Relaxed structures: amorphous C95B5 at 2.781 g/cm³

A learned potential made each cell by melting and quenching, and DFT then relaxed it at 0 K.

A cell of the glass, at a fixed density (B4C93), relaxed in r2SCAN+rVV10:
97
Lattice="8.8485 0 0 0 8.8485 0 0 0 8.8485" pbc="T T T"
C 0.638 8.408 0.046
C 0.823 2.043 0.064
C 5.643 6.866 0.127
C 8.003 8.135 0.058
C 8.296 2.78 0.168
C 7.717 5.322 0.153
C 3.098 6.137 0.17
C 1.302 4.36 0.254
C 5.453 8.484 0.277
B 6.961 0.382 0.469
C 2.75 0.887 0.645
C 4.414 6.153 0.626
C 7.217 1.857 0.733
C 1.211 0.753 0.797
C 8.644 4.328 0.771
C 1.66 3.027 0.91
C 2.203 5.362 0.901
C 6.694 6.182 0.944
C 7.966 6.815 0.852
C 3.064 2.518 0.951
C 5.932 2.519 1.043
C 4.678 8.623 1.543
C 3.401 0.178 1.756
C 4.741 5.484 1.827
C 0.033 6.413 1.921
C 8.789 4.938 2.201
C 2.454 5.065 2.218
C 5.331 2.594 2.319
C 1.219 3.137 2.324
C 6.156 5.776 2.266
C 0.971 0.825 2.385
B 3.782 2.7 2.405
C 0.716 7.351 2.633
C 3.772 4.956 2.671
C 5.494 8.275 2.694
C 1.259 4.484 2.897
C 0.111 8.648 2.941
C 2.411 0.208 2.989
C 0.687 2.148 3.013
B 7.402 5.054 3.067
C 5.788 7.009 3.104
C 1.985 7.604 3.271
C 5.65 1.895 3.535
C 5.619 0.497 3.638
C 3.151 2.377 3.907
C 4.038 4.756 4.115
C 8.338 0.046 4.158
C 2.719 1.085 4.219
C 0.198 2.412 4.363
C 1.436 4.656 4.41
C 2.538 7.004 4.388
C 7.842 5.469 4.491
C 5.798 6.66 4.565
C 2.702 5.521 4.699
C 3.894 3.36 4.816
C 5.258 5.286 4.774
C 7.297 6.675 4.788
C 5.218 0.093 4.908
C 8.339 1.343 4.861
C 5.204 2.458 4.946
C 7.868 7.97 5.11
C 0.214 5.13 5.17
C 0.679 3.56 5.255
C 5.212 7.707 5.408
C 2.549 0.438 5.536
C 2.834 7.845 5.502
C 4.92 1.202 5.678
C 6 3.152 6.028
C 5.489 4.584 6.09
C 3.069 5.495 6.107
C 7.757 1.197 6.154
C 3.869 4.22 6.349
C 7.611 8.635 6.342
C 0.57 5.898 6.384
C 3.412 6.95 6.635
C 7.161 2.456 6.767
C 0.722 3.254 6.83
C 4.862 7.502 6.832
C 2.218 1.011 6.895
C 5.12 1.157 7.011
C 1.864 5.514 6.978
C 6.291 5.325 7.082
C 0.058 6.877 7.197
C 1.259 1.934 7.377
C 5.785 2.386 7.393
C 8.062 3.375 7.516
C 6.035 6.741 7.514
C 7.582 7.627 7.463
C 3.243 3.686 7.593
C 1.747 4.185 7.643
C 7.35 4.747 7.716
C 2.429 6.706 7.81
C 4.697 8.814 7.778
B 3.178 0.519 8.03
C 1.136 7.477 8.034
C 5.263 2.869 8.706
C 3.855 3.091 8.659

A cell of the glass, at a fixed density (B6C95), relaxed in r2SCAN+rVV10:
101
Lattice="8.963 0 0 0 8.963 0 0 0 8.963" pbc="T T T"
C 0.858 8.47 0.103
C 8.472 2.486 0.307
C 1.27 5.864 0.294
C 6.109 8.089 0.279
B 7.36 7.286 0.493
C 7.173 5.796 0.813
C 7.267 1.583 0.956
C 2.853 2.865 1.055
C 4.011 5.272 1.113
C 3.645 7.689 1.115
C 6.495 2.95 1.218
C 5.114 8.002 1.194
C 3.281 1.456 1.396
C 1.487 3.346 1.441
C 1.034 8.855 1.548
C 0.252 2.562 1.624
C 3.938 3.825 1.66
C 1.012 5.664 1.691
B 2.666 8.934 1.757
C 5.122 2.842 1.894
C 3.923 6.399 1.908
C 4.475 1.512 2.028
C 7.011 5.296 2.07
C 0.392 1.145 2.174
C 7.862 0.897 2.34
C 6.987 3.846 2.29
C 1.326 4.437 2.417
C 0.283 7.89 2.399
C 0.338 6.495 2.51
C 8.259 3.196 2.708
C 5.385 7.995 2.723
C 7.93 8.461 2.944
C 4.687 0.411 3.092
C 3.701 4.272 3.11
C 5.822 3.471 3.204
C 6.844 6.089 3.33
C 4.462 6.864 3.275
C 3.16 8.917 3.323
C 7.703 1.992 3.445
C 0.093 4.214 3.378
C 2.394 4.57 3.423
C 6.76 7.622 3.397
B 8.399 5.662 3.47
C 0.801 0.896 3.747
C 4.91 4.469 3.72
C 0.291 8.448 3.797
B 6.248 2.191 3.859
C 5.428 5.826 4.041
C 3.297 7.588 3.969
C 2.269 0.945 4.063
C 5.392 0.996 4.377
C 8.566 1.646 4.591
C 0.635 3.834 4.656
C 1.872 4.479 4.678
B 0.923 7.45 4.848
C 2.974 1.653 5.006
C 2.455 7.142 4.951
C 6.584 7.716 4.991
C 4.339 1.474 5.212
C 6.321 0.183 5.361
C 0.26 2.755 5.378
C 5.62 6.46 5.426
C 7.741 0.795 5.527
C 2.631 4.765 5.832
C 0.036 6.676 5.782
C 3.045 6.173 5.928
C 7.628 7.153 6.109
C 2.57 2.363 6.313
C 3.342 3.643 6.336
C 6.663 6.08 6.425
C 4.44 6.491 6.402
C 1.049 2.266 6.513
C 8.417 0.379 6.616
C 4.709 1.456 6.649
C 5.494 0.119 6.722
C 1.938 5.421 6.948
C 0.675 6.074 6.852
C 4.506 7.932 6.92
C 0.683 0.949 6.971
C 4.542 3.857 6.967
C 3.352 1.486 7.207
C 5.362 2.704 7.176
C 7.769 8.254 7.338
C 4.75 5.292 7.457
C 6.274 5.464 7.553
C 3.55 8.212 7.811
C 2.852 0.51 7.931
C 6.456 2.497 7.972
C 6.429 8.896 7.957
C 1.381 0.629 8.202
C 0.429 6.521 8.174
B 0.842 2.313 8.297
C 2.231 4.951 8.414
C 8.528 7.685 8.529
C 6.716 1.233 8.565
C 6.996 4.928 8.697
C 3.653 5.617 8.654
C 3.158 7.153 8.714
C 1.68 7.211 8.827
C 1.926 3.454 8.929
C 7.087 3.471 8.885

A cell of the glass, at a fixed density (B4C94), relaxed in r2SCAN+rVV10:
98
Lattice="8.8789 0 0 0 8.8789 0 0 0 8.8789" pbc="T T T"
C 7.338 5.271 0.036
C 5.593 7.143 0.008
C 2.133 5.564 0.193
C 5.59 8.605 0.226
C 2.995 1.922 0.489
C 8.294 2.804 0.511
C 3.018 4.593 0.528
C 6.417 6.235 0.808
C 2.484 8.108 0.819
C 8.141 4.25 0.856
C 5.236 2.792 0.972
C 0.174 0.539 1.202
C 0.345 6.369 1.198
C 1.878 6.703 1.156
C 5.997 0.343 1.422
C 0.059 1.925 1.493
C 5.875 1.771 1.635
C 5.251 4.103 1.558
C 0.225 4.869 1.635
C 3.899 4.729 1.708
C 2.841 0.012 1.925
C 3.022 1.431 1.878
C 8.618 7.276 2.161
C 3.865 6.142 2.267
C 6.298 6.113 2.309
C 0.333 8.544 2.304
C 6.275 4.592 2.372
C 2.512 6.675 2.565
C 6.664 8.659 2.64
C 0.428 2.388 2.84
B 0.843 4.054 2.818
C 4.966 6.662 2.831
C 3.409 3.798 2.936
B 7.309 7.183 2.942
C 6.42 2.089 2.982
C 3.064 2.301 2.97
B 7.135 3.532 3.036
C 2.538 8.15 3.17
C 7.088 0.824 3.419
C 8.526 3.427 3.644
C 2.191 4.391 3.609
C 1.11 8.789 3.591
C 2.216 5.857 3.763
C 1.058 1.457 3.968
C 5.431 2.488 4.008
C 4.456 3.479 4.03
C 4.831 7.438 4.052
C 2.39 2.11 4.397
C 3.404 7.916 4.468
C 7.348 7.038 4.65
C 7.681 0.708 4.808
C 1.279 6.542 4.841
C 2.266 3.626 4.909
C 2.814 6.497 4.935
C 5.889 6.832 4.923
C 0.727 7.975 4.897
C 7.978 5.761 5.063
C 0.104 1.617 5.179
C 5.486 1.827 5.241
C 8.668 3.118 5.161
C 6.982 4.821 5.34
C 0.43 5.502 5.279
C 5.754 5.481 5.34
C 8.119 8.183 5.286
C 3.901 3.627 5.443
C 6.451 0.932 5.622
C 3.065 1.446 5.712
C 0.937 4.107 5.693
C 2.991 8.852 5.669
C 7.458 3.591 5.913
C 1.512 8.592 6.026
C 4.371 2.198 6.114
C 4.569 4.899 6.057
C 3.549 5.958 6.074
C 0.818 1.075 6.489
C 6.41 0.175 6.79
C 7.787 8.416 6.872
C 2.108 1.831 6.985
C 3.672 6.804 7.119
B 2.668 7.992 7.057
C 1.298 4.269 7.172
C 7.253 3.384 7.262
C 5.33 5.12 7.432
C 2.158 3.258 7.531
C 8.566 0.987 7.588
C 4.76 1.77 7.577
C 5.482 0.572 7.819
C 6.53 4.556 7.862
C 4.869 6.445 7.881
C 7.984 2.393 8.064
C 1.103 5.413 8.058
C 8.41 7.734 8.086
C 2.464 1.118 8.287
C 2.481 8.666 8.399
C 8.716 6.293 8.549
C 8.732 0.05 8.744
C 3.021 3.363 8.696
C 4.269 2.487 8.767
